Relaxed structures from a DFT study of these cases:
- bulk wurtzite Ga0.67Sc0.33N; ordered alloy with zigzag chains of the rarer cation, stress-free
- bulk rock-salt TiN; stress-free
- a shorted capacitor of wurtzite Ga0.67Sc0.33N (0001) between N-ended TiN(111) electrodes; 8 cation planes thick, ordered alloy with zigzag chains of the rarer cation, rock-salt TiN strained to fit the film, abrupt single-domain model

They can include metastable forms, forms that only their symmetry keeps from distorting, and reference structures, such as a clean host or a free molecule. Many lattices were held, and may come from another functional. Learned potentials proposed many of the starting structures, and made any amorphous part.

A periodic stack of film and electrode (16 Ga, 48 N, 8 Sc and 20 Ti atoms), relaxed in r2SCAN+rVV10 with its third lattice vector free:
92
Lattice="5.7246 0 0 -2.8623 4.9581 0 -1.2336 1.7219 34.5528" pbc="T T T"
Ga 0.012 3.356 0.048
N 1.954 0.048 0.055
Ga 2.877 1.688 0.074
N 2.658 4.998 1.933
N 2.971 1.882 1.971
N 0.11 3.163 1.955
Sc -0.96 4.998 2.307
Ga -0.95 1.699 2.606
Ga 1.905 3.347 2.61
N -1.011 1.782 4.544
N 1.849 3.262 4.547
N -0.877 5 4.547
Ga 2.855 1.698 5.118
Ga -0.008 3.344 5.122
Sc -2.88 5.001 5.114
N 2.925 1.777 7.085
N 0.064 3.262 7.088
N -2.924 4.999 7.248
Ga -0.96 1.731 7.705
Ga 1.905 3.309 7.706
Sc -0.891 4.999 7.724
N -1.029 1.795 9.659
N 1.834 3.24 9.663
N -0.877 4.996 9.869
Ga 2.874 1.742 10.311
Ga 0.01 3.291 10.312
Sc -2.939 4.998 10.257
N 2.953 1.816 12.256
N 0.085 3.214 12.255
N -2.964 4.997 12.404
Sc -0.886 4.995 12.742
Ga -0.959 1.729 12.921
Ga 1.904 3.303 12.903
N -0.832 4.989 14.849
N -1.028 1.798 14.887
N 1.833 3.223 14.852
Sc -2.865 4.977 15.325
Ga 2.835 1.684 15.469
Ga -0.001 3.351 15.473
N 2.865 1.745 17.443
N 0.025 3.289 17.446
N -2.942 4.977 17.439
Ga -0.971 1.681 17.836
Ga 1.892 3.341 18.009
Sc -0.978 4.992 18.339
N 1.898 3.347 20.02
N -0.979 3.369 20.043
N -2.371 5.829 20.045
N 0.457 5.805 20.04
Ti -0.964 1.691 21.001
Ti 1.905 1.694 21.049
Ti -2.403 4.174 21.054
Ti 0.466 4.163 21.053
N 0.465 2.523 22.389
N 3.331 2.524 22.392
N -0.963 5.002 22.401
N 1.897 5.005 22.391
Ti -0.966 3.355 23.644
Ti 1.898 3.354 23.646
Ti -2.395 5.836 23.641
Ti 0.468 5.835 23.642
N -0.963 1.693 24.895
N 1.899 1.694 24.893
N -2.395 4.171 24.895
N 0.468 4.171 24.892
Ti 0.468 2.517 26.149
Ti 3.33 2.515 26.144
Ti -0.963 5 26.141
Ti 1.901 4.999 26.146
N -0.963 3.347 27.396
N 1.899 3.347 27.395
N -2.395 5.827 27.396
N 0.468 5.827 27.393
Ti -2.395 4.164 28.633
Ti -0.965 1.687 28.66
Ti 1.887 1.685 28.652
Ti 0.468 4.172 28.654
N 0.466 2.521 29.908
N 3.337 2.526 29.885
N -0.962 4.987 29.896
N 1.909 4.989 29.892
Ti 1.911 3.327 31.192
Ti -0.906 3.353 31.231
Ti -2.37 5.82 31.274
Ti 0.472 5.877 31.259
N -0.939 1.703 32.174
N 1.907 1.706 32.164
N -2.437 4.102 32.387
N 0.423 4.202 32.388
N 0.538 4.76 33.696
N -2.319 3.706 33.751
Sc 4.459 1.752 34.305
